Relaxed crystal structures

SrAl12O19 (P63mc), relaxed in r2SCAN:
{"group": "P6_3mc", "cell": {"a": 5.567, "c": 22.022}, "sites": [["Sr", "2b", "1/3", "2/3", -0.0013], ["Al", "2a", 0, 0, 0.0116], ["Al", "2a", 0, 0, 0.2511], ["Al", "2b", "1/3", "2/3", 0.2791], ["Al", "2b", "1/3", "2/3", 0.4417], ["Al", "2b", "1/3", "2/3", 0.5605], ["Al", "2b", "1/3", "2/3", 0.7229], ["Al", "6c", 0.1676, 0.8324, 0.8596], ["Al", "6c", 0.1693, 0.8307, 0.1429], ["O", "2a", 0, 0, 0.1011], ["O", "2a", 0, 0, 0.3973], ["O", "2b", "1/3", "2/3", 0.1965], ["O", "2b", "1/3", "2/3", 0.8052], ["O", "6c", 0.1546, 0.8454, 0.6985], ["O", "6c", 0.1555, 0.8445, 0.3019], ["O", "6c", 0.181, 0.819, 0.502], ["O", "6c", 0.4976, 0.5024, 0.1031], ["O", "6c", 0.4979, 0.5021, 0.8991]]}

MgGa12O19 (R-3), relaxed in r2SCAN:
{"group": "R-3", "cell": {"a": 12.655, "c": 7.223}, "sites": [["Mg", "3b", 0, 0, 0.5], ["Ga", "18f", 0.8451, 0.9791, 0.1686], ["Ga", "18f", 0.7217, 0.959, 0.5974], ["O", "3a", 0, 0, 0], ["O", "18f", 0.8879, 0.8687, 0.318], ["O", "18f", 0.8466, 0.0968, -0.0013], ["O", "18f", 0.7204, 0.9641, 0.3402]]}

NiGa12O19 (R-3), relaxed in r2SCAN:
{"group": "R-3", "cell": {"a": 12.642, "c": 7.228}, "sites": [["Ni", "3b", 0, 0, 0.5], ["Ga", "18f", 0.8452, 0.9793, 0.1685], ["Ga", "18f", 0.722, 0.9591, 0.5965], ["O", "3a", 0, 0, 0], ["O", "18f", 0.8882, 0.8691, 0.3171], ["O", "18f", 0.8465, 0.0969, -0.0015], ["O", "18f", 0.7204, 0.9641, 0.3398]]}

ZnGa12O19 (R-3), relaxed in r2SCAN:
{"group": "R-3", "cell": {"a": 12.656, "c": 7.246}, "sites": [["Zn", "3b", 0, 0, 0.5], ["Ga", "18f", 0.845, 0.9792, 0.1679], ["Ga", "18f", 0.7215, 0.9593, 0.5968], ["O", "3a", 0, 0, 0], ["O", "18f", 0.8869, 0.8678, 0.3148], ["O", "18f", 0.8464, 0.0968, -0.0015], ["O", "18f", 0.7208, 0.9643, 0.3403]]}

RaAl12O19 (P63mc), relaxed in r2SCAN:
{"group": "P6_3mc", "cell": {"a": 5.599, "c": 22.3}, "sites": [["Ra", "2b", "1/3", "2/3", -0.001], ["Al", "2a", 0, 0, 0.0154], ["Al", "2a", 0, 0, 0.251], ["Al", "2b", "1/3", "2/3", 0.2792], ["Al", "2b", "1/3", "2/3", 0.4401], ["Al", "2b", "1/3", "2/3", 0.5618], ["Al", "2b", "1/3", "2/3", 0.7225], ["Al", "6c", 0.1673, 0.8327, 0.8577], ["Al", "6c", 0.1695, 0.8305, 0.1447], ["O", "2a", 0, 0, 0.1024], ["O", "2a", 0, 0, 0.3944], ["O", "2b", "1/3", "2/3", 0.1971], ["O", "2b", "1/3", "2/3", 0.8042], ["O", "6c", 0.1541, 0.8459, 0.699], ["O", "6c", 0.1553, 0.8447, 0.3006], ["O", "6c", 0.1808, 0.8192, 0.5029], ["O", "6c", 0.4996, 0.5004, 0.1059], ["O", "6c", 0.5005, 0.4995, 0.896]]}

NiGa12O19 (C2/m), relaxed in r2SCAN:
{"group": "C2/m", "cell": {"a": 12.344, "b": 3.003, "c": 35.908, "beta": 90.64}, "sites": [["Ni", "4i", 0.4734, 0, 0.2893], ["Ga", "4i", 0.3222, 0, 0.0289], ["Ga", "4i", 0.5712, 0, 0.1286], ["Ga", "4i", 0.2178, 0, 0.1851], ["Ga", "4i", 0.1635, 0, 0.2615], ["Ga", "4i", 0.7833, 0, 0.3171], ["Ga", "4i", 0.729, 0, 0.3935], ["Ga", "4i", 0.3761, 0, 0.4498], ["Ga", "4i", 0.0597, 0, 0.0466], ["Ga", "4i", 0.8348, 0, 0.1105], ["Ga", "4i", 0.9525, 0, 0.2046], ["Ga", "4i", 0.9945, 0, 0.3739], ["Ga", "4i", 0.1125, 0, 0.4683], ["O", "4i", 0.1666, 0, 0.0101], ["O", "4i", 0.4775, 0, 0.0383], ["O", "4i", 0.794, 0, 0.0614], ["O", "4i", 0.0997, 0, 0.0959], ["O", "4i", 0.4161, 0, 0.1189], ["O", "4i", 0.728, 0, 0.147], ["O", "4i", 0.0608, 0, 0.1673], ["O", "4i", 0.3709, 0, 0.1959], ["O", "4i", 0.6902, 0, 0.2205], ["O", "4i", 1.0091, 0, 0.2515], ["O", "4i", 0.3085, 0, 0.2834], ["O", "4i", 0.6384, 0, 0.2952], ["O", "4i", 0.9378, 0, 0.327], ["O", "4i", 0.2567, 0, 0.3581], ["O", "4i", 0.576, 0, 0.3827], ["O", "4i", 0.8863, 0, 0.4112], ["O", "4i", 0.219, 0, 0.4316], ["O", "4i", 0.531, 0, 0.4597], ["O", "4i", 0.8472, 0, 0.4825]]}

NiGa12O19 (P1), relaxed in r2SCAN:
{"group": "P1", "cell": {"a": 7.706, "b": 7.692, "c": 7.705, "alpha": 110.84, "beta": 110.64, "gamma": 110.58}, "sites": [["Ni", "1a", 0.0147, 0.2957, 0.1854], ["Ga", "1a", 0.4979, 0.4986, 0.4984], ["Ga", "1a", 0.1863, 0.0097, 0.3029], ["Ga", "1a", 0.3045, 0.1907, 0.0111], ["Ga", "1a", 0.9902, 0.7021, 0.8149], ["Ga", "1a", 0.8132, 0.9915, 0.6989], ["Ga", "1a", 0.6973, 0.815, 0.9903], ["Ga", "1a", 0.3138, 0.8305, 0.6346], ["Ga", "1a", 0.6368, 0.3136, 0.8298], ["Ga", "1a", 0.8336, 0.6333, 0.3149], ["Ga", "1a", 0.6858, 0.1679, 0.3626], ["Ga", "1a", 0.3654, 0.6836, 0.1688], ["Ga", "1a", 0.1676, 0.3643, 0.6831], ["O", "1a", -0.0021, -0.0107, -0.0065], ["O", "1a", 0.2217, 0.3026, 0.4597], ["O", "1a", 0.4549, 0.2147, 0.3058], ["O", "1a", 0.3174, 0.4556, 0.2149], ["O", "1a", 0.7842, 0.6946, 0.5452], ["O", "1a", 0.5439, 0.7823, 0.6925], ["O", "1a", 0.6941, 0.5455, 0.7838], ["O", "1a", 0.8428, 0.247, 0.8919], ["O", "1a", 0.8995, 0.8434, 0.247], ["O", "1a", 0.2499, 0.9036, 0.8465], ["O", "1a", 0.1572, 0.7518, 0.0995], ["O", "1a", 0.099, 0.1542, 0.7498], ["O", "1a", 0.7383, 0.0912, 0.1463], ["O", "1a", 0.0593, 0.587, 0.3776], ["O", "1a", 0.3738, 0.0564, 0.5812], ["O", "1a", 0.5823, 0.3751, 0.055], ["O", "1a", 0.9431, 0.4199, 0.6247], ["O", "1a", 0.6258, 0.9423, 0.4176], ["O", "1a", 0.4166, 0.6243, 0.9409]]}
